Relaxed structures from a DFT study of interstitial Cl in amorphous In-Ga-Zn oxide (In:Ga:Zn = 5:1:3)

They can include metastable forms and reference structures, such as a clean host or a free molecule. Learned potentials proposed many of the starting structures, and made any amorphous part.

A periodic cell (ClGa8In40O96Zn24, charge -1), relaxed in r2SCAN:
169
Lattice="13.0195 0 0 0 13.0195 0 0 0 13.0195" pbc="T T T"
O 5.56 0.527 0.134
O 10.85 10.443 0.078
In 12.855 6.314 0.151
O 0.58 8.46 0.213
In 1.216 1.093 0.25
In 2.765 8.942 0.348
O 9.523 2.357 0.421
O 11.116 7.284 0.495
O 12.189 0.517 0.612
In 8.978 7.308 0.571
O 6.969 7.96 0.604
In 7.908 3.733 0.71
In 3.87 12.401 0.693
In 11.552 2.853 0.798
O 3.999 5.14 0.753
Ga 6.261 9.623 0.921
O 2.5 10.91 0.894
In 2.073 4.235 1.001
In 5.17 6.911 1.068
O 5.918 3.129 1.157
O 0.563 2.77 1.44
In 11.845 9.103 1.411
Zn 9.166 0.63 1.545
Zn 9.345 10.721 1.476
O 4.732 8.969 1.73
O 7.381 10.9 1.687
O 2.445 0.677 1.957
Zn 5.78 1.222 2.015
O 0.733 5.828 2.003
O 9.663 8.901 2.03
O 11.017 4.434 2.125
Zn 12.079 12.701 2.384
O 2.192 8.646 2.534
O 10.126 12.141 2.539
Zn 1.64 10.684 2.592
O 12.735 10.82 2.566
O 7.58 0.657 2.714
In 4.751 4.106 2.673
O 8.799 6.346 2.738
O 4.87 12.522 2.691
O 7.978 3.911 2.76
O 5.602 5.977 2.831
O 2.729 3.583 2.89
Cl 10.616 1.835 3.167
Ga 1.611 1.993 3.239
Zn 0.972 7.453 3.314
Ga 9.629 4.629 3.357
O 12.089 8.306 3.427
In 12.568 4.872 3.47
In 6.613 11.703 3.524
O 0.307 0.621 3.608
O 5.488 2.337 3.606
In 10.059 7.71 3.718
In 3.902 9.159 3.67
Zn 7.219 5.895 3.751
Zn 3.288 12.77 3.872
In 7.631 2.26 4.066
O 2.712 10.948 4.205
O 0.563 3.292 4.347
O 10.854 5.76 4.383
O 5.68 10.069 4.411
Zn 9.669 12.186 4.399
In 12.419 10.181 4.579
O 2.836 1.4 4.812
O 0.896 6.195 4.805
O 9.142 3.553 4.969
O 4.181 4.433 5.009
In 2.142 4.498 5.021
O 4.284 7.664 5.122
O 7.852 12.317 5.132
Ga 12.82 0.575 5.335
O 10.481 10.601 5.293
In 4.68 2.4 5.522
O 9.104 7.914 5.54
O 0.922 9.141 5.487
O 10.921 0.552 5.65
O 6.902 5.639 5.627
O 0.109 11.832 5.848
Zn 4.94 5.993 5.943
O 6.757 2.377 5.961
Zn 10.332 2.383 6.018
Zn 10.762 5.745 6.287
Zn 0.568 7.466 6.334
In 5.345 9.056 6.25
In 1.937 10.69 6.468
O 0.469 1.624 6.714
O 11.464 3.926 6.665
In 7.8 4.016 6.72
Zn 7.955 6.938 6.834
O 3.282 12.287 6.769
In 10.237 8.879 6.935
Ga 7.388 12.073 6.908
O 1.525 4.363 7.049
In 10.977 11.977 7.03
O 11.697 7.244 7.124
In 2.385 1.003 7.264
Ga 0.045 3.341 7.314
O 6.322 10.62 7.296
O 3.917 2.357 7.435
O 9.18 5.451 7.441
O 3.619 9.635 7.354
O 6.374 7.766 7.522
O 9.24 2.52 7.659
O 11.647 10.083 7.664
O 6.366 0.286 7.819
O 4.418 5.509 7.829
O 8.993 11.86 7.842
Zn 4.558 11.396 7.927
O 1.318 7.581 8.141
Zn 7.656 1.655 8.333
O 8.91 8.486 8.509
In 2.187 5.62 8.608
O 12.066 12.709 8.601
O 6.823 3.516 8.655
In 10.38 4.054 8.692
Zn 7.048 9.345 8.736
O 1.504 10.643 8.744
In 4.71 3.629 8.912
O 12.312 3.089 9.022
In 12.362 7.202 9.175
In 2.842 8.866 9.224
O 1.773 0.71 9.314
In 5.395 6.829 9.28
In 12.446 10.804 9.389
Zn 5.734 0.285 9.699
O 0.344 5.513 9.672
O 5.133 8.895 9.671
Ga 8.701 11.81 9.723
In 12.608 1.195 9.837
O 7.434 6.387 9.782
O 4.418 11.83 9.839
O 2.819 3.999 9.926
O 10.522 6.121 9.885
O 3.285 6.884 9.903
Ga 9.023 7.284 9.916
O 7.896 0.496 10.052
O 7.332 10.691 10.129
O 4.78 1.885 10.324
O 12.158 8.888 10.43
O 10.297 11.199 10.443
In 2.29 11.809 10.42
O 9.389 3.624 10.477
In 7.393 4.477 10.537
In 2.644 2.034 10.73
O 5.294 4.954 10.72
Zn 5.476 10.382 10.817
Zn 0.267 4.124 10.972
O 10.936 1.032 11.081
O 2.417 9.741 11.186
O 0.111 11.576 11.268
O 0.612 2.198 11.436
Zn 10.387 9.469 11.379
In 8.998 1.648 11.451
Zn 10.233 5.067 11.625
In 3.458 5.631 11.626
O 9.136 8.103 11.555
Zn 0.501 9.63 11.704
O 7.217 2.845 11.858
O 2.659 0.111 12.026
In 11.186 12.3 12.157
In 5.173 2.488 12.343
O 1.461 5.302 12.289
O 11.871 4.459 12.385
O 3.95 7.515 12.524
O 8.562 5.393 12.646
O 3.107 2.761 12.692
O 5.591 10.838 12.688
O 8.842 12.778 12.79
Zn 7.023 12.217 12.919

A periodic cell (ClGa8In40O96Zn24, charge -1), relaxed in HSE06:
169
Lattice="13.0195 0 0 0 13.0195 0 0 0 13.0195" pbc="T T T"
O 10.839 10.444 0.08
O 5.492 0.502 0.225
In 1.117 1.132 0.199
In 12.856 6.322 0.168
O 0.587 8.475 0.226
O 9.518 2.383 0.407
In 2.772 8.954 0.362
O 11.128 7.307 0.489
O 12.164 0.477 0.597
In 8.994 7.307 0.562
O 6.987 7.937 0.623
In 7.895 3.74 0.693
In 11.506 2.927 0.781
O 3.98 5.166 0.761
In 3.748 12.527 0.831
Ga 6.286 9.607 0.915
O 2.556 10.907 0.95
In 2.065 4.217 0.982
O 5.918 3.132 1.139
In 5.173 6.92 1.062
O 0.491 2.838 1.314
In 11.844 9.118 1.408
Zn 9.344 10.72 1.51
Zn 9.166 0.642 1.56
O 4.758 8.959 1.735
O 7.37 10.889 1.734
O 2.371 0.784 1.85
O 0.722 5.819 2.004
O 9.67 8.893 2.032
Zn 5.764 1.23 2.081
O 11.012 4.459 2.132
Zn 12.099 12.714 2.387
O 2.211 8.623 2.535
O 10.13 12.148 2.55
In 4.733 4.124 2.626
Zn 1.659 10.662 2.628
O 12.752 10.823 2.583
O 7.577 0.682 2.74
O 7.992 3.928 2.733
O 2.738 3.553 2.849
O 5.591 5.977 2.817
O 8.807 6.356 2.764
O 4.824 12.573 2.855
Cl 10.648 1.844 3.15
Ga 1.72 1.928 3.284
Zn 0.956 7.439 3.292
Ga 9.631 4.65 3.356
O 12.09 8.322 3.41
In 12.579 4.837 3.458
In 6.593 11.688 3.539
O 0.345 0.621 3.625
O 5.499 2.422 3.609
Zn 7.206 5.896 3.736
In 10.082 7.704 3.711
In 3.919 9.108 3.663
In 7.626 2.307 4.046
O 0.607 3.282 4.316
O 2.708 10.846 4.265
Zn 3.439 12.611 4.321
O 10.884 5.757 4.375
O 5.649 10.066 4.428
Zn 9.666 12.173 4.405
In 12.415 10.189 4.578
O 2.897 1.392 4.816
O 0.895 6.191 4.797
O 9.141 3.56 4.946
In 2.122 4.51 5.034
O 4.141 4.454 5.013
O 4.281 7.66 5.137
O 7.845 12.268 5.126
Ga 12.839 0.569 5.344
O 10.502 10.608 5.307
In 4.694 2.462 5.519
O 9.155 7.911 5.539
O 0.859 9.14 5.536
O 6.907 5.632 5.621
O 10.946 0.556 5.654
O 6.76 2.395 5.94
O 0.121 11.827 5.856
Zn 10.334 2.391 5.998
Zn 4.945 5.989 5.952
Zn 10.772 5.742 6.28
Zn 0.57 7.441 6.345
In 5.318 9.053 6.259
In 1.897 10.65 6.511
O 11.474 3.92 6.648
O 0.516 1.63 6.704
In 7.804 4.015 6.71
O 3.281 12.292 6.652
Zn 7.963 6.945 6.81
In 10.263 8.863 6.947
Ga 7.389 12.058 6.903
In 10.98 11.983 7.032
O 1.511 4.379 7.052
O 11.703 7.234 7.146
In 2.409 0.999 7.293
Ga 0.046 3.336 7.311
O 6.303 10.62 7.271
O 3.935 2.347 7.426
O 9.181 5.436 7.425
O 3.602 9.645 7.365
O 6.366 7.761 7.503
O 9.232 2.529 7.635
O 11.614 10.103 7.694
O 6.375 0.281 7.801
O 4.419 5.505 7.839
O 8.999 11.885 7.828
Zn 4.54 11.398 7.896
O 1.332 7.574 8.156
Zn 7.66 1.654 8.328
O 8.907 8.452 8.48
O 6.807 3.511 8.639
In 2.188 5.614 8.62
O 12.075 12.708 8.599
In 10.365 4.043 8.674
Zn 7.05 9.333 8.697
O 1.514 10.652 8.753
In 4.702 3.627 8.913
O 12.276 3.072 8.99
In 12.369 7.187 9.18
In 2.856 8.855 9.243
O 1.797 0.695 9.31
In 5.394 6.817 9.276
In 12.458 10.809 9.387
Zn 5.726 0.278 9.67
O 0.342 5.499 9.654
O 5.119 8.873 9.655
Ga 8.706 11.819 9.706
In 12.585 1.203 9.822
O 7.429 6.37 9.783
O 4.404 11.823 9.807
O 2.818 3.978 9.892
O 10.517 6.116 9.856
O 3.285 6.871 9.913
Ga 9.017 7.27 9.901
O 7.908 0.502 10.043
O 7.336 10.694 10.054
O 4.786 1.871 10.328
O 12.168 8.881 10.409
O 10.286 11.202 10.45
In 2.297 11.809 10.449
O 9.368 3.621 10.454
In 7.372 4.455 10.509
In 2.65 2.03 10.722
O 5.286 4.967 10.701
Zn 5.505 10.374 10.784
Zn 0.274 4.148 10.991
O 10.926 1.014 11.074
O 2.419 9.746 11.188
O 0.103 11.557 11.261
O 0.609 2.209 11.377
Zn 10.393 9.464 11.375
In 8.995 1.641 11.455
O 9.15 8.087 11.538
Zn 10.209 5.079 11.591
In 3.465 5.631 11.639
Zn 0.503 9.608 11.691
O 7.209 2.843 11.849
O 2.612 0.131 12.039
In 11.183 12.287 12.148
O 1.464 5.327 12.291
In 5.179 2.443 12.35
O 11.853 4.511 12.364
O 3.938 7.52 12.541
O 3.142 2.831 12.623
O 5.699 10.782 12.643
O 8.572 5.396 12.663
O 8.801 12.814 12.808
Zn 6.994 12.217 12.962
